Relaxed structures: amorphous Nb47Bi24La15Zn14 oxide

A learned potential made each cell by melting and quenching, and DFT then relaxed it at 0 K.

A cell of the glass, with its volume free (Bi8La5Nb17O67Zn5), relaxed in r2SCAN+rVV10:
102
Lattice="11.3486 0 0 0 11.3486 0 0 0 11.3486" pbc="T T T"
O 1.748 1.123 0.024
O 4.688 1.196 0.006
O 9.104 0.19 0.169
Zn 6.097 4.937 0.265
Nb 7.694 7.394 0.483
O 5.594 6.922 0.663
O 9.552 7.378 0.677
Bi 5.419 10.728 0.865
Nb 8.299 1.731 1.022
O 7.991 3.712 1.034
Nb 0.044 8.122 1.073
La 2.609 5.729 1.254
Bi 11.141 11.345 1.31
O 3.274 3.158 1.47
O 6.753 1.168 1.804
O 7.457 8.79 1.844
O 7.648 6.17 1.997
O 9.766 1.978 2.144
O 1.341 7.555 2.196
O 10.192 9.419 2.156
O 1.59 10.37 2.162
O 5.682 4.389 2.27
O 4.233 0.089 2.49
O 1.415 4.639 2.948
Nb 7.451 4.381 2.953
La 4.819 2.286 3.257
O 3.983 8.876 3.321
La 5.883 7.319 3.353
Nb 8.576 9.415 3.373
Nb 2.875 10.387 3.392
O 3.581 6.113 3.528
O 8.847 11.324 3.526
O 9.454 4.603 3.596
Bi 11.017 3.064 3.747
O 7.285 2.773 3.852
O 6.737 9.833 4.004
O 8.208 7.682 4.192
O 0.143 0.517 4.278
O 10.76 6.802 4.353
O 7.171 5.454 4.534
Nb 2.266 5.033 4.571
O 2.908 0.528 4.676
Zn 3.222 7.815 4.813
Nb 9.14 6.125 4.933
O 9.836 9.517 4.915
O 3.477 3.636 4.961
O 1.822 9.535 4.982
Nb 9.858 0.165 5.136
O 5.618 1.477 5.373
O 9.806 2.176 5.415
O 0.632 4.289 5.41
O 1.952 6.668 5.643
O 4.994 7.811 5.736
Bi 6.046 10.721 5.774
Bi 0.199 8.128 5.904
Nb 1.536 0.037 6.052
O 7.987 0.326 6.137
Bi 7.56 2.508 6.128
O 9.229 4.872 6.508
O 1.357 1.808 6.611
O 9.421 7.259 6.591
O 11.064 10.867 6.659
Bi 3.655 2.283 6.944
O 6.988 8.988 7.277
La 11.196 3.55 7.403
O 2.678 10.905 7.387
Nb 5.438 7.329 7.49
O 2.576 3.947 7.745
O 6.942 6.221 7.846
O 5.878 2.605 7.929
O 4.073 6.149 7.884
O 9.238 2.121 8.058
Nb 8.836 6.194 8.115
O 0.93 5.928 8.429
Zn 10.558 10.068 8.464
O 0.758 8.997 8.563
O 5.101 8.517 8.894
O 8.747 10.652 8.913
O 9.79 4.805 9.045
Nb 2.583 5.375 8.982
Nb 7.036 9.799 8.954
O 9.527 7.549 9.136
O 5.951 11.264 9.085
O 3.621 1.747 9.231
O 11.19 0.471 9.404
Zn 0.152 7.432 9.458
Nb 9.493 1.182 9.604
Nb 5.671 2.049 9.682
La 2.206 10.587 9.746
O 7.434 1.791 10.373
O 3.201 6.552 10.377
O 5.155 3.66 10.526
O 2.224 4.059 10.452
O 7.159 8.785 10.538
O 7.767 5.763 10.621
Zn 4.504 7.942 10.716
O 9.898 2.607 10.793
Nb 3.033 2.406 11.154
Bi 9.667 4.782 11.215
O 0.52 6.692 11.226
O 3.794 9.674 11.205
O 0.42 9.607 11.295

A cell of the glass, with its volume free (Bi9La5Nb16O66Zn5), relaxed in r2SCAN+rVV10:
101
Lattice="11.3375 0 0 0 11.3375 0 0 0 11.3375" pbc="T T T"
O 4.731 6.439 0.236
O 0.236 3.833 0.25
O 8.494 3.776 0.321
O 10.654 8.559 0.415
O 7.826 0.387 0.532
La 6.434 2.426 0.524
O 5.048 11.128 0.643
O 11.329 0.139 0.701
Bi 2.354 4.045 0.933
O 7.691 6.552 0.888
Nb 6.665 10.299 1.044
Zn 9.558 0.344 1.332
O 4.245 2.592 1.395
O 8.415 9.118 1.467
O 1.168 6.13 1.611
La 10.007 5.213 1.661
Nb 6.026 6.337 1.709
O 5.649 8.541 1.78
O 5.873 4.519 1.857
O 1.566 9.246 1.909
O 9.803 2.185 2.047
O 1.669 2.271 2.06
Bi 2.672 0.123 2.396
Nb 1.491 7.474 2.788
O 6.37 2.115 2.901
O 10.45 7.387 2.893
O 6.76 10.649 2.945
Nb 0.008 2.241 3.017
O 3.313 7.371 2.992
Nb 4.667 3.132 3.18
O 3.276 4.435 3.19
Nb 9.374 8.892 3.176
O 9.523 10.937 3.198
O 0.083 4.089 3.283
O 0.861 0.404 3.609
O 8.358 5.099 3.572
O 5.954 6.592 3.604
O 3.914 10.432 3.949
Bi 5.661 8.917 3.964
Bi 7.764 0.906 4.084
O 3.758 1.662 4.065
O 8.055 8.48 4.314
O 5.582 4.176 4.626
O 1.279 6.699 4.592
O 10.811 9.297 4.645
O 10.662 1.921 4.8
Zn 1.043 4.728 4.769
Nb 7.321 5.038 5.04
La 3.849 5.967 5.007
Nb 10.921 11.14 5.028
Nb 4.465 0.389 5.421
O 6.249 11.15 5.419
O 9.225 0.174 5.938
O 7.926 3.52 5.921
O 2.371 3.84 5.893
O 4.091 8.129 5.906
O 11.023 4.946 6.173
Bi 10.751 7.044 6.234
O 6.092 6.239 6.342
O 8.581 6.274 6.251
O 0.619 11.237 6.48
O 4.777 1.832 6.556
O 3.628 10.668 6.714
La 10.108 3.015 6.808
Zn 8.125 10.502 7.082
O 2.497 6.037 7.28
Nb 7.347 7.296 7.402
O 8.616 8.69 7.452
Nb 3.974 8.955 7.514
Nb 2.348 4.17 7.718
O 5.983 8.734 7.699
O 2.029 8.73 7.799
Bi 6.166 2.311 8.063
Zn 1.247 10.506 8.075
O 7.136 0.312 8.244
O 4.054 3.726 8.29
O 0.781 3.272 8.381
O 0.042 6.895 8.374
O 2.336 0.714 8.623
O 9.078 3.506 8.874
Nb 1.761 7.09 9.004
O 7.423 6.407 9.054
O 3.891 7.63 9.057
Zn 6.229 10.285 9.166
O 4.268 10.26 9.297
Bi 4.798 5.591 9.498
O 0.118 10.233 9.582
O 2.43 5.379 9.708
O 5.118 1.566 9.817
Nb 3.423 0.655 10.035
O 6.461 4.09 10.045
Nb 8.347 4.687 10.069
Bi 0.277 2.2 10.297
O 9.637 5.981 10.635
O 1.739 8.139 10.574
O 2.364 2.214 10.743
O 6.582 9.207 10.727
Bi 8.754 8.026 10.824
O 2.492 10.741 11.227
La 3.976 8.759 11.284
Nb 0.581 9.813 11.302

A cell of the glass, with its volume free (Bi8La6Nb16O66Zn5), relaxed in r2SCAN+rVV10:
101
Lattice="11.3268 0 0 0 11.3268 0 0 0 11.3268" pbc="T T T"
Nb 4.252 11.006 0.121
Bi 6.583 7.302 0.157
Nb 3.156 3.428 0.264
Bi 0.722 6.771 0.433
O 5.104 8.997 0.427
O 0.028 0.217 0.543
O 1.575 2.483 0.474
O 4.077 1.548 0.669
O 2.48 5.076 0.805
O 9.516 2.487 1.068
O 8.928 10.088 1.182
O 4.78 3.853 1.276
Nb 10.718 9.97 1.373
O 6.254 0.327 1.469
Nb 5.954 2.333 1.49
O 2.289 7.732 1.749
O 4.992 6.756 1.791
Nb 3.965 8.4 1.925
O 3.673 10.354 1.943
O 7.475 7.706 2.096
O 10.847 8.067 2.31
O 7.232 3.478 2.372
La 1.293 1.276 2.549
Nb 9.113 3.282 2.642
O 9.653 5.2 2.586
Zn 9.182 7.141 2.678
Bi 3.261 5.264 2.958
O 11.204 10.736 3.074
O 2.809 3.099 3.211
O 11.16 3.145 3.168
O 1.11 5.793 3.238
O 5.286 1.867 3.264
Zn 6.295 7.219 3.463
O 4.629 8.489 3.726
O 8.812 1.748 3.843
La 5.319 10.859 3.788
Zn 0.577 7.749 3.882
O 3.044 0.591 4.135
Nb 11.128 4.745 4.197
Zn 10.128 0.466 4.385
Nb 3.945 2.298 4.635
O 8.772 7.87 4.588
O 1.953 8.815 4.691
O 7.359 10.344 4.65
O 4.748 4.059 4.815
O 9.274 4.232 4.902
O 0.415 1.334 5.089
O 6.406 6.344 5.103
O 3.532 6.376 5.118
O 11.02 6.589 5.351
O 0.826 4.141 5.619
O 5.317 1.242 5.681
Nb 3.374 8.231 5.718
Nb 8.531 9.394 5.669
La 7.509 2.399 5.846
O 10.127 10.362 5.794
Bi 1.775 0.099 6.013
O 4.427 9.758 6.026
O 2.736 2.205 6.173
Nb 5.058 5.37 6.23
Bi 8.423 6.067 6.155
Zn 11.193 2.823 6.66
O 9.585 1.802 6.865
O 6.693 4.519 6.865
Bi 0.765 6.056 7.13
O 4.667 7.014 7.228
O 8.118 8.259 7.18
O 7.968 10.879 7.214
O 2.263 8.129 7.297
O 3.901 4.313 7.369
O 10.386 4.71 7.599
Nb 9.705 0.145 7.835
La 5.51 11.109 7.777
O 0.347 0.106 7.879
O 6.682 1.94 8.071
Nb 2.928 2.743 8.096
O 3.51 1.034 8.34
O 1.107 2.839 8.349
O 10.736 7.126 8.451
O 8.133 6.234 8.598
O 9.988 9.615 8.741
Nb 3.785 7.447 8.973
O 4.156 9.194 8.995
Nb 8.895 8.085 9.07
La 1.106 9.51 9.241
Bi 6.668 3.589 9.311
Nb 9.797 5.315 9.355
O 9.37 0.825 9.512
O 8.806 3.721 9.652
O 3.624 3.477 9.807
O 2.094 7.295 9.909
O 4.92 6.53 10.043
O 7.6 8.985 10.108
O 5.613 11.196 10.141
O 11.223 4.765 10.428
La 10.923 2.308 10.52
O 9.432 6.927 10.583
O 2.681 10.758 10.66
O 6.793 2.3 11.101
Bi 7.664 11.285 11.074
O 0.236 8.9 11.262

A cell of the glass, with its volume free (Bi8La5Nb17O67Zn5), relaxed in r2SCAN+rVV10:
102
Lattice="11.2478 0 0 0 11.2478 0 0 0 11.2478" pbc="T T T"
Zn 2.918 4.218 0.154
O 9.895 1.54 0.513
O 2.52 0.645 0.577
O 9.269 4.286 0.683
Bi 7.679 7.576 0.695
La 3.499 7.874 0.66
Bi 11.199 6.146 0.813
Nb 5.703 4.77 0.989
O 4.485 10.062 0.992
O 2.055 5.743 1.064
O 9.753 8.443 1.111
Nb 0.036 9.504 1.09
Nb 8.462 2.554 1.187
Nb 6.263 10.844 1.384
La 0.746 1.878 1.461
O 4.847 6.276 1.635
O 6.573 3.276 1.736
O 1.969 9.457 1.773
O 7.646 0.859 1.911
O 3.872 3.785 1.972
O 6.976 9.289 1.997
O 7.337 5.893 2.089
Nb 3.216 10.893 2.288
O 10.974 10.881 2.368
O 5.03 0.799 2.469
O 0.288 7.441 2.679
Zn 2.469 4.884 2.798
O 8.908 2.981 2.977
O 0.722 3.696 3.063
O 2.325 1.097 3.156
Zn 3.786 2.398 3.289
Bi 8.667 5.209 3.614
O 3.891 9.989 3.785
La 6.799 1.885 3.931
O 2.749 6.49 3.921
Zn 10.367 0.16 4.061
Nb 1.074 7.221 4.316
O 6.901 4.309 4.593
O 8.603 0.441 4.677
O 2.701 3.786 4.701
O 8.057 7.106 4.739
Bi 4.916 5.96 4.821
O 4.742 2.447 5.034
Nb 0.874 3.472 4.987
O 0.381 5.476 4.999
O 11.006 1.865 5.067
O 1.815 8.819 5.056
O 5.46 8.053 5.327
O 6.166 11.1 5.595
O 10.913 7.753 5.73
O 11.129 10.607 5.703
Bi 4.41 9.849 5.826
O 9.069 4.582 6.009
O 1.927 2.053 6.219
O 7.531 2.209 6.324
Nb 7.38 7.747 6.291
Nb 7.921 0.064 6.377
O 8.285 9.493 6.419
Nb 3.735 3.04 6.517
O 3.893 5.064 6.534
Nb 7.333 4.035 6.565
O 6.369 5.942 6.585
Nb 0.689 9.123 6.654
Nb 0.309 1.027 6.872
O 0.389 3.853 6.941
Bi 10.497 5.818 7.023
O 9.672 0.694 7.407
O 2.223 8.06 7.436
O 5.532 3.463 7.541
O 4.039 1.424 7.575
O 8.556 7.096 7.582
O 1.403 10.798 7.564
O 6.077 8.629 7.792
O 7.113 0.283 8.258
O 11.157 8.438 8.347
O 2.76 3.656 8.413
O 7.655 4.579 8.397
O 0.505 1.756 8.67
La 5.149 5.581 8.736
Nb 1.009 3.711 8.945
Bi 5.603 1.666 9.035
O 0.902 5.734 9.053
Zn 9.411 7.996 9.119
O 10.171 3.986 9.199
Nb 1.726 7.559 9.197
O 4.729 10.777 9.298
Nb 6.27 9.574 9.383
Bi 2.568 0.019 9.657
O 8.225 9.399 9.656
La 9.191 0.453 9.768
O 3.287 6.68 9.769
O 2.52 9.188 9.946
Nb 8.655 4.577 10.068
O 9.327 6.419 10.308
O 7.871 2.69 10.471
O 5.722 8.247 10.543
O 4.665 4.18 10.668
O 1.27 3.392 10.825
O 6.809 5.469 10.776
O 11.161 10.538 10.843
O 6.78 11.113 10.858
O 0.806 7.82 11.064

A cell of the glass, with its volume free (Bi9La5Nb16O66Zn5), relaxed in r2SCAN+rVV10:
101
Lattice="11.4217 0 0 0 11.4217 0 0 0 11.4217" pbc="T T T"
Nb 0.11 2.921 0.013
O 9.664 3.465 0.14
O 9.373 7.922 0.212
Nb 8.074 4.805 0.274
Nb 5.553 6.863 0.343
O 7.15 3.212 0.699
O 2.253 6.058 0.829
O 2.334 0.065 1.105
Bi 8.532 1.522 1.124
O 4.687 5.185 1.248
O 7.227 6.348 1.2
O 8.504 10.478 1.182
O 4.558 8.136 1.267
Bi 1.692 8.075 1.403
O 4.269 1.93 1.577
Bi 4.707 10.407 1.648
Nb 2.466 1.785 1.822
O 0.276 2.232 1.76
Zn 9.293 7.107 1.965
O 9.125 5.107 2.105
O 6.824 0.841 2.353
O 11.174 7.861 2.549
O 2.459 3.786 2.643
Nb 3.334 5.346 2.578
O 6.361 9.475 2.716
Nb 8.055 10.096 2.926
O 2.295 6.87 3.184
O 3.691 10.21 3.371
O 10.265 10.526 3.38
O 9.031 2.466 3.515
O 8.75 8.342 3.458
O 1.961 1.216 3.641
Bi 11.054 1.272 3.872
Nb 8.898 4.335 3.934
O 6.843 3.485 3.984
Nb 10.957 8.923 4.139
Nb 6.693 1.606 4.15
O 10.807 4.686 4.247
O 4.235 5.511 4.291
O 4.904 1.393 4.354
O 7.694 5.816 4.435
O 7.845 11.313 4.423
O 1.215 9.406 4.573
Zn 5.964 4.999 4.904
Bi 3.219 0.021 4.979
Zn 7.842 7.576 5.075
La 2.375 7.222 5.445
O 11.357 7.173 5.416
O 0.422 2.545 5.705
O 3.976 8.881 5.712
O 9.806 9.074 5.845
O 10.518 0.38 5.873
O 9.168 4.002 5.904
O 6.927 9.013 5.909
O 7.33 1.698 6.1
Nb 11.373 4.401 6.065
O 1.726 4.959 6.239
O 5.26 11.314 6.391
La 8.417 10.921 6.701
Nb 5.33 9.469 6.751
O 6.095 4.596 6.907
Nb 10.241 7.511 6.986
O 8.448 7.028 7.064
Bi 3.818 3.812 7.175
Nb 11.178 1.445 7.311
O 3.633 1.69 7.384
Bi 7.796 3.194 7.456
O 10.835 5.728 7.501
O 11.028 3.333 7.862
O 1.06 0.425 8.02
O 9.493 1.073 8.143
O 2.392 7.63 8.069
O 5.347 8.062 8.106
Nb 5.034 0.757 8.332
O 3.896 10.206 8.296
O 6.525 10.786 8.421
O 10.847 8.308 8.523
O 5.988 2.319 8.681
La 6.816 6.358 8.7
Zn 10.367 4.711 9.133
Nb 3.612 8.467 9.126
O 3.594 4.181 9.213
O 8.931 9.784 9.474
Zn 9.803 0.229 9.928
O 8.775 5.372 9.96
O 4.35 0.785 10.085
Bi 2.045 5.855 10.087
La 1.982 0.07 10.196
O 4.208 6.879 10.198
O 11.269 1.509 10.303
Nb 10.512 8.687 10.446
O 0.335 4.562 10.474
Bi 7.163 10.228 10.511
O 8.029 0.841 10.582
O 6.333 5.106 10.615
O 6.576 7.893 10.557
O 2.825 9.285 10.597
O 0.588 7.581 10.864
O 11.232 10.33 10.875
La 4.884 3.1 10.997
O 2.139 2.61 11.399

A cell of the glass, with its volume free (Bi8La6Nb16O65Zn4), relaxed in r2SCAN+rVV10:
99
Lattice="11.3292 0 0 0 11.3292 0 0 0 11.3292" pbc="T T T"
O 6.698 3.632 0.337
O 6.032 6.248 0.375
O 10.979 8.812 0.388
O 3.436 7.124 0.468
Nb 8.507 2.878 0.624
O 8.253 9.586 0.639
Nb 10.454 5.485 0.727
O 5.427 9.147 1.147
O 10.108 1.978 1.2
O 2.646 9.716 1.267
Nb 6.459 10.63 1.311
O 2.627 2.318 1.419
O 7.546 1.53 1.633
O 0.36 4.171 1.633
O 0.561 0.163 1.75
Nb 0.688 2.155 1.688
Nb 9.439 8.305 1.747
La 5.217 2.578 1.754
O 8.959 4.373 1.846
O 4.859 0.34 1.868
Nb 3.777 8.212 1.925
O 10.445 6.667 2.326
Bi 2.413 5.288 2.399
Bi 6.714 5.89 2.518
O 7.874 7.663 2.587
Bi 2.935 11.251 2.848
O 2.399 7.371 2.986
O 10.057 9.461 3.005
O 7.254 10.481 2.994
La 9.476 0.46 3.144
O 5.17 7.303 3.1
O 4.322 4.406 3.171
O 0.324 2.218 3.458
O 3.96 9.591 3.642
O 6.272 3.031 3.972
La 10.516 4.373 4.047
O 3.486 1.868 4.137
O 8.923 2.553 4.324
O 1.517 5.038 4.288
O 8.032 5.608 4.48
La 5.992 9.114 4.602
Bi 0.694 8.261 4.707
Nb 4.435 3.254 4.768
O 10.779 0.229 5.211
O 7.722 0.346 5.379
Nb 7.437 2.164 5.369
O 10.557 6.728 5.357
O 8.218 8.633 5.566
Nb 8.704 6.819 5.685
Zn 2.431 5.812 5.879
O 2.21 7.684 6.034
O 5.428 2.189 6.114
O 3.814 4.428 6.103
O 10.944 3.977 6.367
O 0.221 9.509 6.489
Nb 0.765 0.308 6.564
O 1.731 1.988 6.552
O 5.823 7.601 6.605
La 9.217 10.354 6.815
O 7.848 2.906 7.042
O 5.303 10.28 7.049
O 8.226 6.047 7.238
O 2.394 10.8 7.187
Nb 1.044 3.633 7.496
Bi 5.909 4.608 7.498
Zn 1.952 8.892 7.586
O 1.755 5.336 7.721
La 4.068 1.09 7.753
O 10.989 0.534 7.984
Nb 5.442 8.714 8.018
O 8.021 0.11 8.517
Bi 9.3 4.454 8.556
O 10.434 6.325 8.731
O 3.675 8.337 8.697
Zn 7.248 1.88 8.83
O 5.572 2.827 8.769
O 2.65 2.93 8.806
O 11.287 3.246 8.926
O 4.675 5.645 9.037
O 9.508 9.02 9.058
O 6.852 9.009 9.193
O 7.178 4.911 9.332
O 1.065 8.337 9.354
Bi 2.615 6.633 9.696
Zn 10.56 1.558 9.753
Nb 10.618 7.701 9.882
O 8.657 2.264 10.112
Nb 8.301 10.349 10.084
O 3.717 0.913 10.23
Nb 5.708 4.923 10.539
O 9.96 11.172 10.548
Nb 2.808 2.413 10.574
O 9.583 4.397 10.799
O 0.976 1.824 10.869
O 6.793 11.324 10.856
O 0.525 6.196 11.036
O 4.083 3.86 11.184
Bi 0.902 10.422 11.231
O 9.346 7.011 11.305
